Relaxed surfaces of Ca3Ti4N7 (C2/m)

Miller indices refer to the conventional cell with roughly a = 10.7 Å, b = 3.1 Å, c = 9.4 Å, beta = 97.0°. A slab's termination, or an adsorbate's site, needn't be the most stable one. Unless it was free, the lattice is the bulk crystal's, which may come from another functional.

A (10-2) slab (15 Ca, 35 N and 20 Ti atoms), relaxed in r2SCAN:
70
Lattice="3.0718 0 0 0 22.4972 0 0 0 25.6905" pbc="T T F"
Ca 0 6.418 7.818
N 1.536 1.733 7.998
Ca 0 22.287 8.017
N 1.536 4.583 8.057
Ti 0 3.006 8.154
Ca 0 15.774 8.167
N 1.536 8.144 8.326
N 1.536 17.702 8.255
N 1.536 10.984 8.424
N 1.536 13.9 8.426
N 1.536 20.519 8.398
Ti 0 19.004 8.481
Ti 0 9.454 8.608
Ti 0 12.566 8.613
Ti 1.536 4.729 9.922
N 0 3.306 10.045
N 0 6.15 10.276
N 0 19.211 10.416
Ti 1.536 20.638 10.383
Ca 1.536 1.542 10.452
Ti 1.536 7.653 10.513
N 0 12.703 10.5
N 0 22.147 10.512
N 0 9.131 10.579
Ca 1.536 10.895 10.735
Ti 1.536 14.222 10.651
N 0 15.576 10.659
Ca 1.536 17.364 10.651
Ti 0 22.13 12.425
N 1.536 7.647 12.62
N 1.536 20.825 12.559
Ca 0 5.74 12.727
N 1.536 14.231 12.672
N 1.536 1.131 12.845
Ti 0 9.07 12.802
Ca 0 12.38 12.845
Ti 0 15.689 12.888
N 1.536 10.528 13.018
Ca 0 19.02 12.963
N 1.536 3.934 13.131
N 1.536 17.113 13.07
Ti 0 2.629 13.266
Ca 1.536 7.396 15.039
N 0 9.183 15.032
Ti 1.536 10.537 15.04
Ca 1.536 13.865 14.955
N 0 15.628 15.111
Ca 1.536 0.72 15.239
N 0 2.612 15.178
N 0 12.056 15.19
Ti 1.536 17.107 15.177
Ti 1.536 4.121 15.307
N 0 5.548 15.274
N 0 18.609 15.415
N 0 21.453 15.646
Ti 1.536 20.031 15.768
Ti 0 12.193 17.077
Ti 0 15.305 17.083
Ti 0 5.755 17.21
N 1.536 4.24 17.292
N 1.536 10.859 17.265
N 1.536 13.775 17.266
N 1.536 7.057 17.436
N 1.536 16.616 17.365
Ca 0 8.985 17.524
Ti 0 21.753 17.536
N 1.536 20.176 17.634
N 1.536 0.529 17.692
Ca 0 2.472 17.673
Ca 0 18.341 17.873
